Relaxed structures: ZrPt5As

In ZrPt5As, one As atom in 4 was replaced by Si, Ga or Sn. All runs used one cell of 28 atoms, in which the atoms and the lattice relaxed.

ZrPt5As (P4/mmm), relaxed in r2SCAN+D3(BJ):
{"group": "P4/mmm", "cell": {"a": 4.007, "c": 7.144}, "sites": [["As", "1d", 0.5, 0.5, 0.5], ["Pt", "1c", 0.5, 0.5, 0], ["Pt", "4i", 0, 0.5, 0.2797], ["Zr", "1a", 0, 0, 0]]}

ZrPt5As (P4/mmm), relaxed in HSE06:
{"group": "P4/mmm", "cell": {"a": 4.021, "c": 7.118}, "sites": [["As", "1d", 0.5, 0.5, 0.5], ["Pt", "1c", 0.5, 0.5, 0], ["Pt", "4i", 0, 0.5, 0.2809], ["Zr", "1a", 0, 0, 0]]}

Si substituting for As in ZrPt5As (P4/mmm), 1 in 4, relaxed in r2SCAN:
{"group": "I4/mmm", "cell": {"a": 8.056, "c": 14.188}, "sites": [["As", "2b", 0, 0, 0.5], ["As", "4c", 0, 0.5, 0], ["Pt", "4d", 0, 0.5, 0.25], ["Pt", "4e", 0, 0, 0.2493], ["Pt", "16n", 0, 0.2469, 0.1063], ["Pt", "16n", 0, 0.2506, 0.3897], ["Si", "2a", 0, 0, 0], ["Zr", "8f", 0.25, 0.25, 0.25]]}

Si substituting for As in ZrPt5As (P4/mmm), 1 in 4, relaxed in PBEsol:
{"group": "I4/mmm", "cell": {"a": 8.013, "c": 14.098}, "sites": [["As", "2b", 0, 0, 0.5], ["As", "4c", 0, 0.5, 0], ["Pt", "4d", 0, 0.5, 0.25], ["Pt", "4e", 0, 0, 0.2494], ["Pt", "16n", 0, 0.2472, 0.1067], ["Pt", "16n", 0, 0.2505, 0.3898], ["Si", "2a", 0, 0, 0], ["Zr", "8f", 0.25, 0.25, 0.25]]}

Si substituting for As in ZrPt5As (P4/mmm), 1 in 4, relaxed in r2SCAN+D3(BJ):
{"group": "I4/mmm", "cell": {"a": 8.021, "c": 14.097}, "sites": [["As", "2a", 0, 0, 0], ["As", "4c", 0, 0.5, 0], ["Pt", "4d", 0, 0.5, 0.25], ["Pt", "4e", 0, 0, 0.2506], ["Pt", "16n", 0, 0.247, 0.3939], ["Pt", "16n", 0, 0.2506, 0.1098], ["Si", "2b", 0, 0, 0.5], ["Zr", "8f", 0.25, 0.25, 0.25]]}

Si substituting for As in ZrPt5As (P4/mmm), 1 in 4, relaxed in HSE06:
{"group": "I4/mmm", "cell": {"a": 8.043, "c": 14.074}, "sites": [["As", "2a", 0, 0, 0], ["As", "4c", 0, 0.5, 0], ["Pt", "4d", 0, 0.5, 0.25], ["Pt", "4e", 0, 0, 0.2506], ["Pt", "16n", 0, 0.2473, 0.3941], ["Pt", "16n", 0, 0.2506, 0.1091], ["Si", "2b", 0, 0, 0.5], ["Zr", "8f", 0.25, 0.25, 0.25]]}

Ga substituting for As in ZrPt5As (P4/mmm), 1 in 4, relaxed in r2SCAN:
{"group": "I4/mmm", "cell": {"a": 8.067, "c": 14.236}, "sites": [["As", "2b", 0, 0, 0.5], ["As", "4c", 0, 0.5, 0], ["Ga", "2a", 0, 0, 0], ["Pt", "4d", 0, 0.5, 0.25], ["Pt", "4e", 0, 0, 0.2487], ["Pt", "16n", 0, 0.2497, 0.3894], ["Pt", "16n", 0, 0.2507, 0.1099], ["Zr", "8f", 0.25, 0.25, 0.25]]}

Ga substituting for As in ZrPt5As (P4/mmm), 1 in 4, relaxed in PBEsol:
{"group": "I4/mmm", "cell": {"a": 8.022, "c": 14.153}, "sites": [["As", "2a", 0, 0, 0], ["As", "4c", 0, 0.5, 0], ["Ga", "2b", 0, 0, 0.5], ["Pt", "4d", 0, 0.5, 0.25], ["Pt", "4e", 0, 0, 0.2512], ["Pt", "16n", 0, 0.2497, 0.1106], ["Pt", "16n", 0, 0.2508, 0.3899], ["Zr", "8f", 0.25, 0.25, 0.25]]}

Ga substituting for As in ZrPt5As (P4/mmm), 1 in 4, relaxed in r2SCAN+D3(BJ):
{"group": "I4/mmm", "cell": {"a": 8.032, "c": 14.144}, "sites": [["As", "2b", 0, 0, 0.5], ["As", "4c", 0, 0.5, 0], ["Ga", "2a", 0, 0, 0], ["Pt", "4d", 0, 0.5, 0.25], ["Pt", "4e", 0, 0, 0.2487], ["Pt", "16n", 0, 0.2497, 0.3898], ["Pt", "16n", 0, 0.2507, 0.1095], ["Zr", "8f", 0.25, 0.25, 0.25]]}

Ga substituting for As in ZrPt5As (P4/mmm), 1 in 4, relaxed in HSE06:
{"group": "I4/mmm", "cell": {"a": 8.057, "c": 14.122}, "sites": [["As", "2a", 0, 0, 0], ["As", "4c", 0, 0.5, 0], ["Ga", "2b", 0, 0, 0.5], ["Pt", "4d", 0, 0.5, 0.25], ["Pt", "4e", 0, 0, 0.2511], ["Pt", "16n", 0, 0.2497, 0.1095], ["Pt", "16n", 0, 0.2513, 0.3905], ["Zr", "8f", 0.25, 0.25, 0.25]]}

Sn substituting for As in ZrPt5As (P4/mmm), 1 in 4, relaxed in r2SCAN:
{"group": "I4/mmm", "cell": {"a": 8.061, "c": 14.581}, "sites": [["As", "2a", 0, 0, 0], ["As", "4c", 0, 0.5, 0], ["Pt", "4d", 0, 0.5, 0.25], ["Pt", "4e", 0, 0, 0.2501], ["Pt", "16n", 0, 0.2491, 0.1118], ["Pt", "16n", 0, 0.255, 0.3851], ["Sn", "2b", 0, 0, 0.5], ["Zr", "8f", 0.25, 0.25, 0.25]]}

Sn substituting for As in ZrPt5As (P4/mmm), 1 in 4, relaxed in PBEsol:
{"group": "I4/mmm", "cell": {"a": 8.011, "c": 14.505}, "sites": [["As", "2a", 0, 0, 0], ["As", "4c", 0, 0.5, 0], ["Pt", "4d", 0, 0.5, 0.25], ["Pt", "4e", 0, 0, 0.25], ["Pt", "16n", 0, 0.2491, 0.1118], ["Pt", "16n", 0, 0.255, 0.3848], ["Sn", "2b", 0, 0, 0.5], ["Zr", "8f", 0.25, 0.25, 0.25]]}

Sn substituting for As in ZrPt5As (P4/mmm), 1 in 4, relaxed in r2SCAN+D3(BJ):
{"group": "I4/mmm", "cell": {"a": 8.026, "c": 14.481}, "sites": [["As", "2b", 0, 0, 0.5], ["As", "4c", 0, 0.5, 0], ["Pt", "4d", 0, 0.5, 0.25], ["Pt", "4e", 0, 0, 0.2499], ["Pt", "16n", 0, 0.2491, 0.3887], ["Pt", "16n", 0, 0.2551, 0.1145], ["Sn", "2a", 0, 0, 0], ["Zr", "8f", 0.25, 0.25, 0.25]]}

Sn substituting for As in ZrPt5As (P4/mmm), 1 in 4, relaxed in HSE06:
{"group": "I4/mmm", "cell": {"a": 8.056, "c": 14.428}, "sites": [["As", "2b", 0, 0, 0.5], ["As", "4c", 0, 0.5, 0], ["Pt", "4d", 0, 0.5, 0.25], ["Pt", "4e", 0, 0, 0.2497], ["Pt", "16n", 0, 0.2491, 0.3893], ["Pt", "16n", 0, 0.2556, 0.1141], ["Sn", "2a", 0, 0, 0], ["Zr", "8f", 0.25, 0.25, 0.25]]}
